Relaxed structures: P4/mbm YB4(100) on P-6m2 WC(10-10)

3 cells of YB4(100) on 10 of WC(10-10), with [011] along [1-21-3]; the film is strained by +0.7% and −4.3% in the plane and +0.7% along its normal. The learned potential PET-MAD placed the film on the substrate, for up to three pairs of terminations. DFT then relaxed up to 6 Å on each side of the interface, with the rest of the substrate held and the rest of the film rigid, and the same atoms of each slab alone.

The interface (96 B, 50 C, 50 W and 24 Y atoms), relaxed in r2SCAN+rVV10:
220
Lattice="-5.6658 5.8098 0 -8.4986 -5.8098 0 0 0 40.32" pbc="T T F"
W -8.501 -2.905 7.394
W -5.668 -2.905 7.394
W -11.334 0 7.394
W -8.501 0 7.394
W -5.668 0 7.394
W -2.835 0 7.394
W -0.002 0 7.394
W -8.501 2.905 7.394
W -5.668 2.905 7.394
W -2.835 2.905 7.394
C -7.086 -4.358 8.12
C -9.918 -1.453 8.12
C -7.086 -1.453 8.12
C -4.253 -1.453 8.12
C -9.918 1.452 8.12
C -7.086 1.452 8.12
C -4.253 1.452 8.12
C -1.42 1.452 8.12
C -7.086 4.357 8.12
C -4.253 4.357 8.12
W -8.5 -4.357 9.825
W -11.333 -1.452 9.825
W -8.5 -1.452 9.825
W -5.667 -1.452 9.825
W -2.834 -1.452 9.825
W -11.333 1.452 9.825
W -8.5 1.452 9.825
W -5.667 1.452 9.825
W -2.834 1.452 9.825
W -5.667 4.357 9.825
C -9.92 -2.905 10.681
C -7.087 -2.905 10.681
C -4.254 -2.905 10.681
C -12.753 0 10.681
C -9.92 0 10.681
C -7.087 0 10.681
C -4.254 0 10.681
C -1.421 0 10.681
C -7.087 2.905 10.681
C -4.254 2.905 10.681
W -8.499 -2.905 12.355
W -5.666 -2.905 12.355
W -11.331 0 12.355
W -8.499 0 12.355
W -5.666 0 12.355
W -2.833 0 12.355
W 0 0 12.355
W -8.499 2.905 12.355
W -5.666 2.905 12.355
W -2.833 2.905 12.355
C -7.082 -4.357 13.193
C -9.915 -1.452 13.193
C -7.082 -1.453 13.193
C -4.249 -1.452 13.193
C -9.915 1.452 13.193
C -7.082 1.452 13.193
C -4.249 1.452 13.193
C -1.416 1.452 13.193
C -7.082 4.357 13.193
C -4.249 4.357 13.193
W -8.499 -4.368 14.852
W -11.329 -1.462 14.895
W -8.498 -1.455 14.853
W -5.664 -1.445 14.861
W -2.84 -1.445 14.875
W -11.329 1.44 14.872
W -8.504 1.459 14.867
W -5.666 1.462 14.875
W -2.836 1.455 14.888
W -5.664 4.354 14.872
C -9.924 -2.916 15.711
C -7.07 -2.91 15.664
C -4.258 -2.9 15.708
C -12.727 -0.021 15.716
C -9.921 -0.01 15.712
C -7.083 0.016 15.681
C -4.247 0.02 15.726
C -1.438 -0.009 15.699
C -7.1 2.912 15.709
C -4.231 2.904 15.773
W -8.477 -2.925 17.308
W -8.497 -0.016 17.338
W -5.661 5.794 17.331
W -5.665 -2.899 17.392
W -5.677 0.029 17.384
W -2.855 0.016 17.438
W -8.525 2.933 17.398
W -5.691 2.928 17.36
W -11.311 -0.011 17.453
W -2.838 2.879 17.488
C -7.045 -4.386 17.938
C -7.092 -1.458 17.919
C -9.859 -4.385 18.014
C -4.307 -1.425 18.041
C -9.81 1.446 18.141
C -9.842 -1.539 18.188
C -7.206 1.446 18.266
C -7.116 4.445 18.275
C -12.734 -1.413 18.536
C -4.371 1.448 18.463
B -8.627 1.487 19.356
B -9.506 -2.073 19.662
B -1.733 -0.628 19.705
Y -7.838 -4.741 20.032
Y -5.986 2.945 20.028
Y -6.866 -0.917 20.073
B -4.549 0.768 20.052
B -12.348 -1.382 20.258
B -3.173 -0.054 20.542
B -5.665 -3.327 20.714
B -10.823 -1.88 20.716
B -9.811 1.95 20.769
B -9.928 -3.361 20.85
B -8.873 0.513 20.935
B -1.754 0.828 20.872
B -2.352 -1.49 21.043
B -9.326 -1.04 21.01
B -8.313 2.719 20.974
B -8.469 -2.522 21.24
B -6.52 5.189 21.273
B -7.385 1.324 21.464
B -5.74 0.901 21.552
B -4.919 4.744 21.619
B -6.909 -2.994 21.711
B -9.876 -2.17 22.212
B -2.288 -0.209 22.195
Y -11.144 0.305 22.343
B -8.839 1.673 22.27
Y -3.592 2.262 22.332
Y -4.493 -1.687 22.377
Y -8.867 -4.512 23.291
Y -7.926 -0.656 23.289
B -5.531 0.704 23.272
Y -6.964 3.214 23.289
B -4.62 4.608 23.311
B -6.57 -3.137 23.367
B -10.144 -2.104 23.927
B -2.581 -0.13 23.922
B -9.218 1.795 23.939
B -11.694 -1.589 24.295
B -4.132 0.345 24.308
B -10.77 2.281 24.308
B -5.032 1.807 24.546
B -6.575 -4.362 24.582
B -5.983 -2.061 24.578
B -5.617 -0.484 24.553
B -12.592 -0.127 24.574
B -4.672 3.387 24.558
B -6.504 0.986 24.832
B -5.563 4.853 24.847
B -7.457 -2.889 24.885
B -9.006 -2.381 25.204
B -1.451 -0.444 25.204
B -8.061 1.493 25.204
B -6.019 -3.28 25.82
B -12.629 -1.344 25.82
B -5.075 0.593 25.82
Y -3.7 -1.886 25.879
Y -10.31 0.05 25.879
Y -2.755 1.987 25.879
Y -7.948 -4.79 26.83
Y -7.003 -0.917 26.83
Y -6.059 2.956 26.83
B -9.326 -2.314 26.888
B -1.772 -0.377 26.888
B -8.382 1.559 26.888
B -5.701 -3.347 27.505
B -12.311 -1.411 27.505
B -4.756 0.526 27.505
B -10.753 -1.911 27.863
B -3.198 0.026 27.863
B -9.808 1.962 27.863
B -9.87 -3.394 28.133
B -2.316 -1.457 28.133
B -9.281 -1.089 28.141
B -8.926 0.48 28.133
B -1.727 0.848 28.141
B -8.337 2.784 28.141
B -8.4 -2.563 28.406
B -7.455 1.311 28.406
B -6.511 5.184 28.406
B -6.844 -3.049 28.791
B -5.899 0.824 28.791
B -4.955 4.697 28.791
B -9.824 -2.177 29.362
B -2.269 -0.24 29.362
B -8.88 1.696 29.362
Y -4.608 -1.611 29.465
Y -11.218 0.326 29.465
Y -3.664 2.262 29.465
Y -8.791 -4.556 30.435
Y -7.847 -0.682 30.435
Y -6.903 3.191 30.435
B -6.496 -3.161 30.477
B -5.552 0.712 30.477
B -4.608 4.585 30.477
B -10.118 -2.083 31.051
B -2.564 -0.146 31.051
B -9.174 1.791 31.051
B -11.682 -1.598 31.37
B -4.128 0.339 31.37
B -10.738 2.275 31.37
B -6.539 -4.373 31.769
B -5.963 -2.076 31.766
B -5.595 -0.499 31.769
B -12.573 -0.14 31.766
B -5.019 1.797 31.766
B -4.651 3.374 31.769
B -7.413 -2.919 32.137
B -6.468 0.954 32.137
B -5.524 4.827 32.137
B -8.981 -2.442 32.17
B -1.426 -0.505 32.17
B -8.036 1.431 32.17
B -5.857 -3.329 32.952
Y -3.679 -1.844 32.955
B -12.467 -1.393 32.952
Y -10.289 0.092 32.955
B -4.913 0.544 32.952
Y -2.734 2.029 32.955

The strained slab of P4/mbm YB4(100) alone (96 B and 24 Y atoms), relaxed in r2SCAN+rVV10:
120
Lattice="-5.6658 5.8098 0 -8.4986 -5.8098 0 0 0 26.88" pbc="T T F"
Y -8.01 -4.708 6.794
B -9.181 -2.371 6.81
Y -7.066 -0.835 6.794
B -1.627 -0.434 6.81
B -8.237 1.503 6.81
Y -6.122 3.038 6.794
B -10.748 -1.954 7.621
B -3.194 -0.017 7.621
B -9.803 1.919 7.621
B -5.703 -3.434 7.662
B -12.313 -1.498 7.662
B -4.759 0.439 7.662
B -9.874 -3.405 8.001
B -2.32 -1.469 8.001
B -9.291 -1.115 8.007
B -8.93 0.468 8.001
B -1.736 0.821 8.007
B -8.347 2.758 8.007
B -8.413 -2.568 8.402
B -7.469 1.305 8.402
B -6.524 5.178 8.402
B -6.858 -3.077 8.753
B -5.914 0.796 8.752
B -4.969 4.669 8.753
B -9.829 -2.195 9.296
B -2.275 -0.258 9.296
B -8.885 1.678 9.296
Y -4.576 -1.67 9.363
Y -11.186 0.267 9.363
Y -3.632 2.203 9.363
Y -8.882 -4.53 10.34
Y -7.937 -0.657 10.34
Y -6.993 3.217 10.34
B -6.567 -3.152 10.435
B -5.622 0.721 10.435
B -4.678 4.595 10.435
B -10.182 -2.077 10.999
B -2.628 -0.141 10.999
B -9.238 1.796 10.999
B -11.734 -1.599 11.388
B -4.179 0.338 11.388
B -10.789 2.275 11.388
B -6.598 -4.368 11.659
B -6.014 -2.07 11.65
B -5.654 -0.494 11.659
B -12.624 -0.134 11.65
B -5.07 1.803 11.65
B -4.709 3.379 11.659
B -7.487 -2.897 11.945
B -6.543 0.976 11.945
B -5.599 4.849 11.945
B -9.041 -2.387 12.29
B -1.486 -0.45 12.29
B -8.096 1.487 12.29
B -6.054 -3.287 12.906
B -12.664 -1.35 12.906
B -5.11 0.587 12.906
Y -3.734 -1.892 12.964
Y -10.344 0.044 12.964
Y -2.79 1.981 12.964
Y -7.983 -4.797 13.915
Y -7.038 -0.923 13.915
Y -6.094 2.95 13.915
B -9.361 -2.32 13.974
B -1.807 -0.383 13.974
B -8.417 1.553 13.974
B -5.736 -3.353 14.591
B -12.346 -1.417 14.591
B -4.791 0.52 14.591
B -10.788 -1.917 14.949
B -3.233 0.02 14.949
B -9.843 1.956 14.949
B -9.905 -3.4 15.219
B -2.351 -1.463 15.219
B -9.316 -1.095 15.227
B -8.961 0.474 15.219
B -1.762 0.842 15.227
B -8.372 2.778 15.227
B -8.435 -2.569 15.492
B -7.49 1.305 15.492
B -6.546 5.178 15.492
B -6.879 -3.055 15.877
B -5.934 0.818 15.877
B -4.99 4.691 15.877
B -9.859 -2.183 16.448
B -2.304 -0.246 16.448
B -8.915 1.69 16.448
Y -4.643 -1.617 16.551
Y -11.253 0.32 16.551
Y -3.699 2.256 16.551
Y -8.826 -4.562 17.521
Y -7.882 -0.688 17.521
Y -6.938 3.185 17.521
B -6.531 -3.167 17.563
B -5.587 0.706 17.563
B -4.643 4.579 17.563
B -10.153 -2.089 18.137
B -2.599 -0.152 18.137
B -9.209 1.785 18.137
B -11.717 -1.604 18.456
B -4.163 0.333 18.456
B -10.773 2.269 18.456
B -6.574 -4.379 18.855
B -5.998 -2.082 18.852
B -5.63 -0.505 18.855
B -12.608 -0.146 18.852
B -5.054 1.791 18.852
B -4.686 3.368 18.855
B -7.448 -2.925 19.223
B -6.503 0.948 19.223
B -5.559 4.821 19.223
B -9.016 -2.448 19.256
B -1.461 -0.512 19.256
B -8.071 1.425 19.256
B -5.892 -3.335 20.038
Y -3.714 -1.85 20.041
B -12.502 -1.399 20.038
Y -10.324 0.086 20.041
B -4.948 0.538 20.038
Y -2.769 2.023 20.041
